Relaxed crystal structures

Ba2CuO2I (P21/m), relaxed in r2SCAN+rVV10:
{"group": "P2_1/m", "cell": {"a": 10.955, "b": 4.388, "c": 13.924, "beta": 91.61}, "sites": [["Ba", "2e", 0.0825, 0.25, 0.4045], ["Ba", "2e", 0.202, 0.25, 0.8951], ["Ba", "2e", 0.5922, 0.25, 0.3214], ["Ba", "2e", 0.6685, 0.25, 0.8555], ["Cu", "2e", 0.1665, 0.25, 0.6538], ["Cu", "2e", 0.5668, 0.25, 0.0914], ["O", "2e", 0.0309, 0.25, 0.5811], ["O", "2e", 0.3019, 0.25, 0.7288], ["O", "2e", 0.4439, 0.25, 0.1738], ["O", "2e", 0.7109, 0.25, 0.0334], ["I", "2e", 0.0639, 0.25, 0.1428], ["I", "2e", 0.6505, 0.25, 0.5868]]}

Ba2CuO2Cl (R-3m), relaxed in r2SCAN+rVV10:
{"group": "R-3m", "cell": {"a": 4.263, "c": 28.15}, "sites": [["Ba", "6c", 0, 0, 0.2452], ["Cu", "3a", 0, 0, 0], ["O", "6c", 0, 0, 0.0634], ["Cl", "3b", 0, 0, 0.5]]}

Sr2CuO2Cl (R-3m), relaxed in r2SCAN+rVV10:
{"group": "R-3m", "cell": {"a": 3.995, "c": 27.278}, "sites": [["Sr", "6c", 0, 0, 0.2438], ["Cu", "3a", 0, 0, 0], ["O", "6c", 0, 0, 0.0657], ["Cl", "3b", 0, 0, 0.5]]}

Sr2CuO2Br (R-3m), relaxed in r2SCAN+rVV10:
{"group": "R-3m", "cell": {"a": 4.026, "c": 28.129}, "sites": [["Sr", "6c", 0, 0, 0.2471], ["Cu", "3a", 0, 0, 0], ["O", "6c", 0, 0, 0.0637], ["Br", "3b", 0, 0, 0.5]]}
